Relaxed structures from a DFT study of H2O adsorbed on amorphous HfO2 with 6.7 OH per nm²

They can include metastable forms and reference structures, such as a clean host or a free molecule. Learned potentials proposed many of the starting structures, and made any amorphous part.

A slab (H16Hf28O64), relaxed in r2SCAN+rVV10 with the first 49 atoms held:
108
Lattice="11.0452 0 0 -0.3012 10.8186 0 0 0 30" pbc="T T F"
H 3.936 6.808 5
O 4.146 7.473 5.655
H 0.503 1.544 6.021
H 2.618 3.776 6.006
O 1.034 0.885 6.479
O 1.971 3.436 6.627
H 6.892 8.544 6.691
O 1.544 9.102 6.869
O 9.528 8.735 7.066
Hf 3.057 7.979 7.209
H 4.377 10.627 7.22
O 2.018 6.307 7.3
O 4.565 9.685 7.311
O 6.901 8.257 7.61
Hf -0.088 9.996 7.559
O 10.165 4.413 7.75
Hf 2.333 1.742 7.914
O 4.261 1.958 7.916
Hf 1.026 4.792 7.981
H 6.879 6.044 7.958
O 9.872 0.572 8.287
O 6.962 5.309 8.578
O 7.571 2.533 8.751
Hf 8.725 8.243 8.782
O 1.72 0.124 8.932
Hf 5.617 9.168 9.042
O 1.548 3.061 9.13
Hf 8.717 4.309 9.109
O 3.958 7.954 9.117
Hf 5.618 2.347 9.356
O 9.403 6.454 9.389
O 10.53 9.066 9.431
O 5.564 0.263 9.567
Hf 8.797 1.012 9.78
O 7.66 9.826 9.836
O 0.983 5.385 9.872
O 5.046 4.194 9.951
O 6.887 7.56 9.973
O 9.74 2.813 10.215
Hf 6.206 5.764 10.69
O 1.466 8.172 10.661
Hf 0.733 10.249 10.7
Hf -0.152 6.857 10.828
Hf 0.517 3.438 10.92
O 7.726 4.499 10.956
O 4.279 2.079 11.061
O 6.846 1.814 11.203
Hf 3.387 7.977 11.179
O 5.192 9.052 11.168
O 9.964 0.164 11.261
O 0.984 1.48 11.34
O 4.171 6.115 11.327
Hf 5.167 0.302 11.633
O 10.302 5.041 11.6
O 2.799 10.175 11.553
Hf 4.016 4.002 11.744
O 9.414 8.098 11.782
Hf 7.384 8.681 11.755
O 2.085 3.862 12.164
O 6.773 6.866 12.483
O 6.688 10.452 12.492
Hf 7.479 3.141 12.616
O 5.755 4.247 12.593
O 0.457 9.911 12.731
O 0.392 6.877 12.918
Hf 10.79 1.069 12.989
O 8.859 1.729 13.244
O -0.076 3.159 13.237
O 3.015 8.107 13.244
O 4.427 0.175 13.526
Hf 10.203 5.16 13.586
Hf 10.154 8.606 13.739
O 8.275 4.696 13.782
H 5.736 4.955 13.831
O 7.969 8.779 13.831
Hf 2.255 10.091 13.754
O 3.174 5.19 14.012
Hf 7.917 0.14 14.134
O 1.574 1.231 14.075
O 6.565 1.881 14.094
Hf 1.848 3.332 14.165
O 3.892 2.866 14.34
Hf 1.912 6.81 14.37
O 9.637 10.535 14.399
Hf 7.401 6.73 14.456
O 9.465 6.865 14.62
O 0.73 5.056 14.833
O 5.801 5.381 14.766
O 1 8.621 14.87
Hf 4.949 1.313 15.096
Hf 4.19 4.649 15.747
O 6.335 7.952 15.707
O 3.119 10.674 15.711
O 6.238 10.69 15.683
H 6.132 9.713 15.843
O 2.962 6.429 16.191
O 2.345 3.62 16.266
H 5.764 7.469 16.317
H 2.499 10.754 16.441
O 7.779 5.703 16.523
O 5.064 2.813 16.607
H 1.67 4.223 16.598
H 3.2 7.022 16.905
H 6.886 5.606 16.962
H 8.315 6.266 17.09
H 5.744 2.981 17.264
O 5.262 5.485 17.355
H 4.993 5.456 18.274

A slab (H16Hf28O64), relaxed in r2SCAN+rVV10 with the first 49 atoms held:
108
Lattice="11.0452 0 0 -0.3012 10.8186 0 0 0 30" pbc="T T F"
H 3.936 6.808 5
O 4.146 7.473 5.655
H 0.503 1.544 6.021
H 2.618 3.776 6.006
O 1.034 0.885 6.479
O 1.971 3.436 6.627
H 6.892 8.544 6.691
O 1.544 9.102 6.869
O 9.528 8.735 7.066
Hf 3.057 7.979 7.209
H 4.377 10.627 7.22
O 2.018 6.307 7.3
O 4.565 9.685 7.311
O 6.901 8.257 7.61
Hf -0.088 9.996 7.559
O 10.165 4.413 7.75
Hf 2.333 1.742 7.914
O 4.261 1.958 7.916
Hf 1.026 4.792 7.981
H 6.879 6.044 7.958
O 9.872 0.572 8.287
O 6.962 5.309 8.578
O 7.571 2.533 8.751
Hf 8.725 8.243 8.782
O 1.72 0.124 8.932
Hf 5.617 9.168 9.042
O 1.548 3.061 9.13
Hf 8.717 4.309 9.109
O 3.958 7.954 9.117
Hf 5.618 2.347 9.356
O 9.403 6.454 9.389
O 10.53 9.066 9.431
O 5.564 0.263 9.567
Hf 8.797 1.012 9.78
O 7.66 9.826 9.836
O 0.983 5.385 9.872
O 5.046 4.194 9.951
O 6.887 7.56 9.973
O 9.74 2.813 10.215
Hf 6.206 5.764 10.69
O 1.466 8.172 10.661
Hf 0.733 10.249 10.7
Hf -0.152 6.857 10.828
Hf 0.517 3.438 10.92
O 7.726 4.499 10.956
O 4.279 2.079 11.061
O 6.846 1.814 11.203
Hf 3.387 7.977 11.179
O 5.192 9.052 11.168
O 9.966 0.165 11.261
O 0.985 1.483 11.341
O 4.171 6.115 11.329
Hf 5.169 0.302 11.635
O 10.303 5.041 11.604
O 2.797 10.176 11.553
Hf 4.015 3.999 11.74
O 9.414 8.098 11.781
Hf 7.387 8.682 11.753
O 2.084 3.872 12.168
O 6.776 6.863 12.479
O 6.692 10.451 12.489
Hf 7.477 3.141 12.617
O 5.752 4.247 12.589
O 0.457 9.91 12.732
O 0.388 6.878 12.922
Hf 10.792 1.07 12.991
O 8.861 1.733 13.242
O -0.075 3.162 13.244
O 3.013 8.106 13.242
O 4.428 0.169 13.526
Hf 10.195 5.162 13.592
Hf 10.153 8.606 13.742
O 8.265 4.699 13.785
H 5.717 4.952 13.835
O 7.977 8.782 13.834
Hf 2.255 10.092 13.755
O 3.167 5.19 14.039
Hf 7.919 0.144 14.131
O 1.577 1.232 14.074
O 6.563 1.88 14.085
Hf 1.847 3.337 14.17
O 3.893 2.863 14.346
Hf 7.38 6.733 14.447
Hf 1.911 6.808 14.366
O 9.64 10.538 14.401
O 9.449 6.866 14.622
O 0.721 5.064 14.842
O 5.787 5.376 14.768
O 0.998 8.617 14.877
Hf 4.953 1.308 15.098
O 6.178 7.985 15.554
O 3.12 10.669 15.711
O 6.235 10.681 15.671
Hf 4.191 4.622 15.773
H 6.099 9.695 15.776
H 5.36 7.582 15.864
O 3.037 6.485 16.174
O 2.328 3.616 16.271
H 2.498 10.757 16.439
O 7.7 5.768 16.533
O 5.065 2.791 16.603
H 1.643 4.206 16.607
H 6.81 5.584 16.95
H 2.951 6.961 17.002
H 8.209 6.294 17.156
H 5.557 2.961 17.409
O 5.209 5.284 17.463
H 4.981 6.083 17.941

A slab (H16Hf28O64), relaxed in r2SCAN+rVV10 with the first 49 atoms held:
108
Lattice="11.0452 0 0 -0.3012 10.8186 0 0 0 30" pbc="T T F"
H 3.936 6.808 5
O 4.146 7.473 5.655
H 0.503 1.544 6.021
H 2.618 3.776 6.006
O 1.034 0.885 6.479
O 1.971 3.436 6.627
H 6.892 8.544 6.691
O 1.544 9.102 6.869
O 9.528 8.735 7.066
Hf 3.057 7.979 7.209
H 4.377 10.627 7.22
O 2.018 6.307 7.3
O 4.565 9.685 7.311
O 6.901 8.257 7.61
Hf -0.088 9.996 7.559
O 10.165 4.413 7.75
Hf 2.333 1.742 7.914
O 4.261 1.958 7.916
Hf 1.026 4.792 7.981
H 6.879 6.044 7.958
O 9.872 0.572 8.287
O 6.962 5.309 8.578
O 7.571 2.533 8.751
Hf 8.725 8.243 8.782
O 1.72 0.124 8.932
Hf 5.617 9.168 9.042
O 1.548 3.061 9.13
Hf 8.717 4.309 9.109
O 3.958 7.954 9.117
Hf 5.618 2.347 9.356
O 9.403 6.454 9.389
O 10.53 9.066 9.431
O 5.564 0.263 9.567
Hf 8.797 1.012 9.78
O 7.66 9.826 9.836
O 0.983 5.385 9.872
O 5.046 4.194 9.951
O 6.887 7.56 9.973
O 9.74 2.813 10.215
Hf 6.206 5.764 10.69
O 1.466 8.172 10.661
Hf 0.733 10.249 10.7
Hf -0.152 6.857 10.828
Hf 0.517 3.438 10.92
O 7.726 4.499 10.956
O 4.279 2.079 11.061
O 6.846 1.814 11.203
Hf 3.387 7.977 11.179
O 5.192 9.052 11.168
O 9.961 0.161 11.262
O 0.983 1.476 11.34
O 4.171 6.112 11.333
O 2.799 10.177 11.544
Hf 5.16 0.304 11.631
O 10.297 5.038 11.593
Hf 7.379 8.695 11.745
Hf 4.028 3.998 11.771
O 9.402 8.091 11.787
O 2.089 3.884 12.166
O 6.732 6.884 12.468
O 6.686 10.456 12.495
Hf 7.471 3.123 12.621
O 5.769 4.245 12.622
O 0.456 9.893 12.735
O 0.385 6.876 12.914
Hf 10.789 1.058 12.99
O -0.072 3.147 13.223
O 3.011 8.121 13.236
O 8.859 1.722 13.258
O 4.412 0.215 13.507
Hf 10.223 5.145 13.577
Hf 10.146 8.591 13.744
Hf 2.27 10.105 13.75
O 8.277 4.696 13.809
O 7.942 8.758 13.833
H 5.773 4.882 13.955
O 3.216 5.204 14.03
Hf 7.911 0.131 14.145
O 1.573 1.218 14.068
O 6.567 1.862 14.108
Hf 1.87 3.313 14.166
O 3.89 2.849 14.297
Hf 1.945 6.771 14.337
Hf 7.423 6.685 14.377
O 9.628 10.515 14.396
O 9.463 6.833 14.615
O 0.748 5.041 14.806
O 5.864 5.333 14.866
O 0.986 8.605 14.898
Hf 4.927 1.328 15.111
O 3.17 10.628 15.681
O 6.248 10.697 15.712
Hf 4.176 4.694 15.846
O 6.693 7.649 15.977
H 6.15 9.772 16.006
O 2.344 3.603 16.248
O 2.934 6.508 16.162
H 1.347 8.784 16.533
H 2.775 10.31 16.508
O 5.054 2.827 16.591
H 1.66 4.168 16.627
H 6.173 7.114 16.59
H 2.82 7.104 16.915
H 5.486 2.975 17.436
O 1.832 8.856 17.401
O 4.922 5.311 17.596
H 1.157 8.993 18.071
H 4.634 6.02 18.169
